Relaxed structures from a DFT study of CN adsorbed on Mo(321) precovered with 9.0 C per nm²

They can include metastable forms and reference structures, such as a clean host or a free molecule. Learned potentials proposed many of the starting structures, and made any amorphous part.

A slab (C11Mo66N), relaxed in rev-vdW-DF2 with the first 30 atoms held:
78
Lattice="9.9571 0 0 -1.9914 11.1768 0 0 0 22.5" pbc="T T F"
Mo 0 0 6
Mo 7.966 1.863 6
Mo 5.974 3.726 6
Mo 3.983 5.588 6
Mo 1.991 7.451 6
Mo 0 9.314 6
Mo 2.987 0.532 6.841
Mo 0.996 2.395 6.841
Mo 8.961 4.258 6.841
Mo 6.97 6.121 6.841
Mo 4.978 7.983 6.841
Mo 2.987 9.846 6.841
Mo 5.974 1.065 7.683
Mo 3.983 2.927 7.683
Mo 1.991 4.79 7.683
Mo 0 6.653 7.683
Mo 7.966 8.516 7.683
Mo 5.974 10.379 7.683
Mo 8.961 1.597 8.525
Mo 6.97 3.46 8.525
Mo 4.978 5.322 8.525
Mo 2.987 7.185 8.525
Mo 0.996 9.048 8.525
Mo -0.996 10.911 8.525
Mo 3.983 0.266 9.366
Mo 1.991 2.129 9.366
Mo 0 3.992 9.366
Mo 7.966 5.854 9.366
Mo 5.974 7.717 9.366
Mo 3.983 9.58 9.366
Mo -1.034 8.244 10.096
Mo 6.955 0.77 10.199
Mo 4.976 2.651 10.228
Mo 3.029 4.523 10.205
Mo 0.997 6.374 10.156
Mo 6.923 10.121 10.151
Mo 8.03 3.192 11.049
Mo 2.052 8.786 11.017
Mo 0.048 10.656 10.999
Mo 0.066 1.325 11.051
Mo 6.054 5.05 11.104
Mo 4.03 6.912 11.117
Mo 1.047 3.698 11.79
Mo 2.982 1.817 11.97
Mo -0.941 5.59 11.994
Mo 6.959 7.402 12.01
Mo 4.954 9.288 12.02
Mo 2.988 11.156 11.98
Mo -0.016 8.033 12.475
Mo 7.955 9.822 12.498
Mo 6.18 2.322 12.656
Mo 1.934 6.114 12.7
Mo 8.104 0.577 12.791
Mo 4.101 4.22 12.766
Mo 9.11 3.154 13.52
Mo 6.726 4.925 13.725
Mo 2.457 8.775 13.667
Mo 0.335 10.686 13.727
Mo 4.546 6.803 13.788
C 2.254 1.45 14.061
Mo 1.967 3.456 14.179
C 8.726 5.11 14.203
C 0.97 7.434 14.235
C 4.435 8.836 14.185
Mo 4.31 1.7 14.342
C 5.462 3.429 14.321
C 3.07 5.345 14.281
C 6.538 6.988 14.262
C 2.292 10.745 14.271
Mo 8.563 7.219 14.388
Mo 4.329 10.827 14.432
Mo 6.546 9.165 14.481
C -1.349 9.714 14.537
Mo 0.06 0.755 14.701
Mo 0.594 5.492 14.912
C 8.17 0.168 15.012
C 0.292 2.633 15.584
N 0.751 3.686 16.082

A slab (C11Mo66N), relaxed in rev-vdW-DF2 with the first 30 atoms held:
78
Lattice="9.9571 0 0 -1.9914 11.1768 0 0 0 22.5" pbc="T T F"
Mo 0 0 6
Mo 7.966 1.863 6
Mo 5.974 3.726 6
Mo 3.983 5.588 6
Mo 1.991 7.451 6
Mo 0 9.314 6
Mo 2.987 0.532 6.841
Mo 0.996 2.395 6.841
Mo 8.961 4.258 6.841
Mo 6.97 6.121 6.841
Mo 4.978 7.983 6.841
Mo 2.987 9.846 6.841
Mo 5.974 1.065 7.683
Mo 3.983 2.927 7.683
Mo 1.991 4.79 7.683
Mo 0 6.653 7.683
Mo 7.966 8.516 7.683
Mo 5.974 10.379 7.683
Mo 8.961 1.597 8.525
Mo 6.97 3.46 8.525
Mo 4.978 5.322 8.525
Mo 2.987 7.185 8.525
Mo 0.996 9.048 8.525
Mo -0.996 10.911 8.525
Mo 3.983 0.266 9.366
Mo 1.991 2.129 9.366
Mo 0 3.992 9.366
Mo 7.966 5.854 9.366
Mo 5.974 7.717 9.366
Mo 3.983 9.58 9.366
Mo 6.922 10.107 10.119
Mo 6.958 0.763 10.184
Mo 4.976 2.65 10.237
Mo 3.016 4.509 10.194
Mo 0.985 6.412 10.218
Mo -1.012 8.23 10.17
Mo 7.997 3.198 11.047
Mo 4.046 6.899 11.009
Mo 0.075 10.614 10.969
Mo 0.055 1.377 11.061
Mo 6.017 5.034 11.112
Mo 2.051 8.784 11.093
Mo 2.989 1.76 11.908
Mo 1.022 3.808 11.852
Mo -0.952 5.537 12.003
Mo 7 7.398 11.979
Mo 5.007 9.276 11.991
Mo 2.992 11.126 12.037
Mo 7.936 9.963 12.485
Mo 8.002 0.531 12.692
C 1.125 0.695 12.749
Mo 6.118 2.272 12.676
Mo 2.077 6.229 12.697
Mo -0.063 8.103 12.707
Mo 3.976 4.114 12.858
Mo 8.884 2.914 13.523
Mo 4.713 6.892 13.494
C 2.129 4.412 13.654
Mo 6.648 4.814 13.733
Mo 2.513 8.68 13.814
Mo 0.461 10.595 13.826
C 8.675 4.889 14.113
Mo 1.631 2.458 14.171
C 4.525 8.808 14.243
C 2.493 10.765 14.199
C 6.607 6.852 14.27
C 1.043 7.155 14.304
Mo 4.098 1.657 14.432
C 5.343 3.34 14.35
Mo 6.607 8.935 14.374
C -1.209 9.327 14.366
Mo 8.628 6.964 14.468
Mo 4.473 10.813 14.459
Mo 0.094 0.364 14.777
Mo 0.596 5.068 14.768
C 2.187 0.802 15.278
C -0.135 2.226 15.623
N 0.336 3.356 15.908

A slab (C11Mo66N), relaxed in rev-vdW-DF2 with the first 30 atoms held:
78
Lattice="9.9571 0 0 -1.9914 11.1768 0 0 0 22.5" pbc="T T F"
Mo 0 0 6
Mo 7.966 1.863 6
Mo 5.974 3.726 6
Mo 3.983 5.588 6
Mo 1.991 7.451 6
Mo 0 9.314 6
Mo 2.987 0.532 6.841
Mo 0.996 2.395 6.841
Mo 8.961 4.258 6.841
Mo 6.97 6.121 6.841
Mo 4.978 7.983 6.841
Mo 2.987 9.846 6.841
Mo 5.974 1.065 7.683
Mo 3.983 2.927 7.683
Mo 1.991 4.79 7.683
Mo 0 6.653 7.683
Mo 7.966 8.516 7.683
Mo 5.974 10.379 7.683
Mo 8.961 1.597 8.525
Mo 6.97 3.46 8.525
Mo 4.978 5.322 8.525
Mo 2.987 7.185 8.525
Mo 0.996 9.048 8.525
Mo -0.996 10.911 8.525
Mo 3.983 0.266 9.366
Mo 1.991 2.129 9.366
Mo 0 3.992 9.366
Mo 7.966 5.854 9.366
Mo 5.974 7.717 9.366
Mo 3.983 9.58 9.366
Mo 0.998 6.372 10.14
Mo -1.028 8.239 10.091
Mo 6.942 10.077 10.126
Mo 6.937 0.794 10.199
Mo 3.022 4.525 10.203
Mo 4.976 2.646 10.268
Mo 0.102 1.34 11.039
Mo 2.07 8.799 11.013
Mo 0.063 10.653 11.017
Mo 8.026 3.198 11.053
Mo 6.043 5.031 11.121
Mo 4.026 6.907 11.117
Mo 1.029 3.72 11.786
Mo 4.963 0.016 12.012
Mo 2.961 1.808 11.967
Mo -0.959 5.597 11.999
Mo 6.947 7.409 12.005
Mo 4.94 9.269 12.005
Mo 8.18 0.414 12.525
Mo -0.001 8.033 12.453
Mo 8.024 9.801 12.539
Mo 1.917 6.165 12.685
Mo 4.047 4.237 12.787
Mo 6.337 2.307 12.887
Mo 8.953 3.189 13.607
Mo 6.667 4.993 13.749
Mo 2.462 8.864 13.699
Mo 4.489 6.858 13.807
Mo 0.273 10.642 13.892
C 2.061 1.412 14.135
Mo 1.879 3.466 14.156
C 8.698 5.182 14.216
C 4.415 8.918 14.219
C 2.36 10.857 14.231
C 7.818 1.524 14.292
Mo 4.155 1.759 14.308
C 5.333 3.499 14.284
C 2.996 5.379 14.28
C 6.5 7.014 14.265
C 0.957 7.543 14.259
Mo 8.563 7.267 14.379
Mo 6.476 9.079 14.432
Mo 4.409 11.022 14.37
Mo -0.041 0.88 14.612
C -1.552 9.91 14.682
Mo 0.599 5.568 14.894
C 0.245 2.684 15.69
N 0.698 3.757 16.107

A slab (C11Mo66N), relaxed in rev-vdW-DF2 with the first 30 atoms held:
78
Lattice="9.9571 0 0 -1.9914 11.1768 0 0 0 22.5" pbc="T T F"
Mo 0 0 6
Mo 7.966 1.863 6
Mo 5.974 3.726 6
Mo 3.983 5.588 6
Mo 1.991 7.451 6
Mo 0 9.314 6
Mo 2.987 0.532 6.841
Mo 0.996 2.395 6.841
Mo 8.961 4.258 6.841
Mo 6.97 6.121 6.841
Mo 4.978 7.983 6.841
Mo 2.987 9.846 6.841
Mo 5.974 1.065 7.683
Mo 3.983 2.927 7.683
Mo 1.991 4.79 7.683
Mo 0 6.653 7.683
Mo 7.966 8.516 7.683
Mo 5.974 10.379 7.683
Mo 8.961 1.597 8.525
Mo 6.97 3.46 8.525
Mo 4.978 5.322 8.525
Mo 2.987 7.185 8.525
Mo 0.996 9.048 8.525
Mo -0.996 10.911 8.525
Mo 3.983 0.266 9.366
Mo 1.991 2.129 9.366
Mo 0 3.992 9.366
Mo 7.966 5.854 9.366
Mo 5.974 7.717 9.366
Mo 3.983 9.58 9.366
Mo 0.986 6.372 10.102
Mo -1.019 8.233 10.126
Mo 6.935 0.8 10.202
Mo 3.028 4.498 10.177
Mo 6.942 10.084 10.15
Mo 4.97 2.639 10.273
Mo 0.091 1.336 11.027
Mo 2.077 8.786 11.023
Mo 0.069 10.637 11.036
Mo 8.022 3.208 11.061
Mo 6.052 5.036 11.124
Mo 4.054 6.907 11.055
Mo 0.998 3.709 11.804
Mo 2.958 1.797 11.944
Mo -0.963 5.613 12.041
Mo 6.949 7.442 11.997
Mo 4.933 9.292 11.997
Mo 2.972 11.168 12.017
Mo 1.981 6.108 12.479
Mo 0.067 8.021 12.505
Mo 8.199 0.456 12.553
Mo 8.046 9.831 12.583
Mo 4.031 4.231 12.796
Mo 6.337 2.322 12.891
Mo 8.883 3.253 13.75
Mo 4.438 6.889 13.749
Mo 6.658 5.013 13.762
Mo 2.363 8.848 13.812
Mo 1.839 3.439 14.137
Mo 0.212 10.53 14.075
C 2.011 1.377 14.211
C 8.697 5.345 14.223
C 2.905 5.408 14.212
C 6.429 7.026 14.216
C 4.352 8.911 14.229
C 2.348 10.872 14.17
C 7.773 1.539 14.341
Mo 4.097 1.744 14.268
C 5.315 3.501 14.267
Mo 8.512 7.468 14.432
Mo 6.399 9.079 14.418
Mo 4.389 11.032 14.361
Mo -0.062 0.861 14.606
C 0.622 8.108 14.604
Mo 0.691 5.905 14.671
C -1.697 9.936 14.789
N 0.068 2.834 15.674
C 0.359 4.049 15.668

A slab (C10Mo66), relaxed in rev-vdW-DF2 with the first 30 atoms held:
76
Lattice="9.9571 0 0 -1.9914 11.1768 0 0 0 22.5" pbc="T T F"
Mo 0 0 6
Mo 7.966 1.863 6
Mo 5.974 3.726 6
Mo 3.983 5.588 6
Mo 1.991 7.451 6
Mo 0 9.314 6
Mo 2.987 0.532 6.841
Mo 0.996 2.395 6.841
Mo 8.961 4.258 6.841
Mo 6.97 6.121 6.841
Mo 4.978 7.983 6.841
Mo 2.987 9.846 6.841
Mo 5.974 1.065 7.683
Mo 3.983 2.927 7.683
Mo 1.991 4.79 7.683
Mo 0 6.653 7.683
Mo 7.966 8.516 7.683
Mo 5.974 10.379 7.683
Mo 8.961 1.597 8.525
Mo 6.97 3.46 8.525
Mo 4.978 5.322 8.525
Mo 2.987 7.185 8.525
Mo 0.996 9.048 8.525
Mo -0.996 10.911 8.525
Mo 3.983 0.266 9.366
Mo 1.991 2.129 9.366
Mo 0 3.992 9.366
Mo 7.966 5.854 9.366
Mo 5.974 7.717 9.366
Mo 3.983 9.58 9.366
Mo -1.027 8.233 10.118
Mo 6.912 10.121 10.107
Mo 6.945 0.766 10.165
Mo 4.97 2.654 10.223
Mo 3.023 4.525 10.208
Mo 0.989 6.39 10.178
Mo 0.055 1.341 11.046
Mo 8.016 3.199 11.036
Mo 2.045 8.788 11.043
Mo 0.061 10.662 10.983
Mo 6.056 5.055 11.11
Mo 4.036 6.914 11.113
Mo 1.049 3.695 11.832
Mo 2.998 1.806 11.97
Mo -0.907 5.568 12.04
Mo 6.988 7.382 12.004
Mo 4.965 9.267 12.006
Mo 2.99 11.15 12.003
Mo 7.931 9.903 12.438
Mo 6.165 2.332 12.623
Mo -0.054 8.093 12.566
Mo 7.994 0.53 12.693
Mo 1.968 6.127 12.675
Mo 4.102 4.213 12.805
Mo 9.086 3.112 13.479
Mo 0.452 10.644 13.649
Mo 2.526 8.736 13.68
Mo 6.763 4.894 13.755
Mo 4.593 6.794 13.781
Mo 0.178 0.865 14.226
C 2.26 1.41 14.229
Mo 2.032 3.436 14.169
C 1.019 7.393 14.23
C 2.39 10.74 14.234
C 5.5 3.394 14.335
C 8.76 5.019 14.307
C 3.096 5.352 14.311
C 6.588 6.937 14.286
C 4.501 8.809 14.256
C -1.139 9.378 14.266
Mo 4.323 1.676 14.351
Mo 6.591 9.067 14.383
Mo 8.611 7.125 14.452
Mo 4.422 10.792 14.498
C 8.331 0.192 14.845
Mo 0.716 5.439 14.829
